Relaxed structures: P63/mmc Ti(10-10) on P63/mmc Ti3Al(10-10)

2 cells of Ti(10-10) on 1 of Ti3Al(10-10), with [0001] along [0001]; the film is strained by −0.3% and −2.0% in the plane and +1.6% along its normal. The learned potential PET-MAD placed the film on the substrate, for up to three pairs of terminations. DFT then relaxed up to 6 Å on each side of the interface, with the rest of the substrate held and the rest of the film rigid, and the same atoms of each slab alone.

The interface (6 Al and 38 Ti atoms), relaxed in r2SCAN+rVV10:
44
Lattice="4.6238 0 0 0 5.7405 0 0 0 40.32" pbc="T T F"
Ti 3.464 1.369 7.279
Ti 3.464 4.375 7.276
Al 1.153 2.872 7.937
Ti 1.155 0.001 8.062
Ti 3.466 2.871 9.578
Al 3.465 0.002 9.671
Ti 1.155 1.414 10.435
Ti 1.153 4.33 10.435
Ti 3.468 1.405 12.133
Ti 3.468 4.335 12.133
Al 1.156 0 12.944
Ti 1.156 2.87 12.979
Ti 3.468 0 14.567
Al 3.468 2.87 14.601
Ti 1.156 1.465 15.413
Ti 1.156 4.276 15.413
Ti 3.47 1.469 17.099
Ti 3.47 4.272 17.099
Ti 1.159 0.001 17.945
Al 1.159 2.87 17.905
Ti 3.471 2.87 19.524
Al 3.471 5.74 19.551
Ti 1.16 1.396 20.386
Ti 1.16 4.344 20.384
Ti 3.473 1.401 22.052
Ti 3.473 4.335 22.051
Ti 1.161 2.869 22.928
Ti 1.162 5.738 23
Ti 3.475 2.87 24.593
Ti 3.475 5.738 24.622
Ti 1.164 1.437 25.518
Ti 1.164 4.305 25.518
Ti 3.475 1.431 27.163
Ti 3.475 4.301 27.163
Ti 1.165 0.003 28.099
Ti 1.165 2.873 28.099
Ti 3.469 2.863 29.72
Ti 3.469 5.733 29.72
Ti 1.159 1.433 30.656
Ti 1.159 4.303 30.656
Ti 3.471 1.413 32.194
Ti 3.471 4.284 32.194
Ti 1.157 2.859 33.089
Ti 1.157 5.729 33.089

The slab of P63/mmc Ti3Al(10-10) alone (6 Al and 18 Ti atoms), relaxed in r2SCAN+rVV10:
24
Lattice="4.6238 0 0 0 5.7405 0 0 0 26.88" pbc="T T F"
Ti 3.464 1.369 6.942
Ti 3.464 4.375 6.939
Al 1.153 2.872 7.6
Ti 1.155 0.001 7.724
Ti 3.466 2.871 9.241
Al 3.465 0.002 9.333
Ti 1.155 1.414 10.098
Ti 1.153 4.33 10.098
Ti 3.468 1.405 11.796
Ti 3.468 4.335 11.796
Al 1.156 0 12.607
Ti 1.156 2.87 12.642
Ti 3.468 0 14.23
Al 3.468 2.87 14.264
Ti 1.156 1.465 15.075
Ti 1.156 4.276 15.075
Ti 3.468 1.466 16.775
Ti 3.468 4.274 16.773
Al 1.156 2.871 17.559
Ti 1.155 0 17.675
Ti 3.468 2.87 19.126
Al 3.468 0 19.316
Ti 1.157 1.52 19.955
Ti 1.157 4.221 19.96

The strained slab of P63/mmc Ti(10-10) alone (20 Ti atoms), relaxed in r2SCAN+rVV10:
20
Lattice="4.6238 0 0 0 5.7405 0 0 0 24" pbc="T T F"
Ti 3.481 1.433 6.494
Ti 3.479 4.301 6.495
Ti 1.168 2.868 7.386
Ti 1.169 5.739 7.387
Ti 3.48 2.868 8.957
Ti 3.479 5.739 8.957
Ti 1.168 1.435 9.903
Ti 1.168 4.305 9.904
Ti 3.481 1.43 11.53
Ti 3.481 4.301 11.53
Ti 1.171 0.002 12.465
Ti 1.171 2.873 12.465
Ti 3.475 2.862 14.086
Ti 3.475 5.732 14.086
Ti 1.165 1.432 15.023
Ti 1.165 4.303 15.023
Ti 3.477 1.413 16.56
Ti 3.477 4.283 16.56
Ti 1.163 2.858 17.456
Ti 1.163 5.729 17.456

The interface (6 Al and 38 Ti atoms), relaxed in r2SCAN+rVV10:
44
Lattice="4.6238 0 0 0 5.7405 0 0 0 40.32" pbc="T T F"
Ti 3.467 0.005 7.24
Al 3.466 2.874 7.279
Ti 1.154 1.465 8.094
Ti 1.161 4.28 8.094
Ti 3.465 1.438 9.729
Ti 3.468 4.302 9.731
Ti 1.156 0.003 10.588
Al 1.152 2.872 10.562
Al 3.468 0 12.207
Ti 3.468 2.87 12.173
Ti 1.156 1.405 13.019
Ti 1.156 4.335 13.019
Ti 3.468 1.405 14.71
Ti 3.468 4.335 14.71
Al 1.156 0 15.522
Ti 1.156 2.87 15.556
Ti 3.468 0 17.139
Al 3.468 2.87 17.174
Ti 1.156 1.468 17.99
Ti 1.156 4.272 17.99
Ti 3.468 1.464 19.674
Ti 3.468 4.276 19.674
Ti 1.156 0 20.541
Al 1.156 2.87 20.487
Ti 3.469 2.87 22.098
Ti 3.469 0 22.239
Ti 1.157 1.453 22.991
Ti 1.156 4.288 22.991
Ti 3.468 1.458 24.68
Ti 3.468 4.28 24.68
Ti 1.156 0 25.553
Ti 1.156 2.87 25.587
Ti 3.469 2.867 27.23
Ti 3.469 5.737 27.23
Ti 1.159 1.439 28.165
Ti 1.159 4.309 28.165
Ti 3.463 1.428 29.786
Ti 3.463 4.298 29.786
Ti 1.153 2.869 30.722
Ti 1.153 5.739 30.722
Ti 3.465 2.849 32.26
Ti 3.465 5.719 32.26
Ti 1.151 1.424 33.156
Ti 1.151 4.295 33.156

The slab of P63/mmc Ti3Al(10-10) alone (6 Al and 18 Ti atoms), relaxed in r2SCAN+rVV10:
24
Lattice="4.6238 0 0 0 5.7405 0 0 0 26.88" pbc="T T F"
Ti 3.467 0.005 6.812
Al 3.466 2.874 6.851
Ti 1.154 1.465 7.665
Ti 1.161 4.28 7.666
Ti 3.465 1.438 9.301
Ti 3.468 4.302 9.303
Al 1.152 2.872 10.134
Ti 1.156 0.003 10.16
Ti 3.468 2.87 11.745
Al 3.468 0 11.779
Ti 1.156 1.405 12.591
Ti 1.156 4.335 12.591
Ti 3.468 1.405 14.282
Ti 3.468 4.335 14.282
Al 1.156 0 15.094
Ti 1.156 2.87 15.128
Ti 3.468 5.738 16.7
Al 3.468 2.869 16.776
Ti 1.156 1.451 17.543
Ti 1.156 4.296 17.547
Ti 3.468 1.42 19.225
Ti 3.467 4.293 19.231
Al 1.156 2.864 20.037
Ti 1.156 0.002 20.09
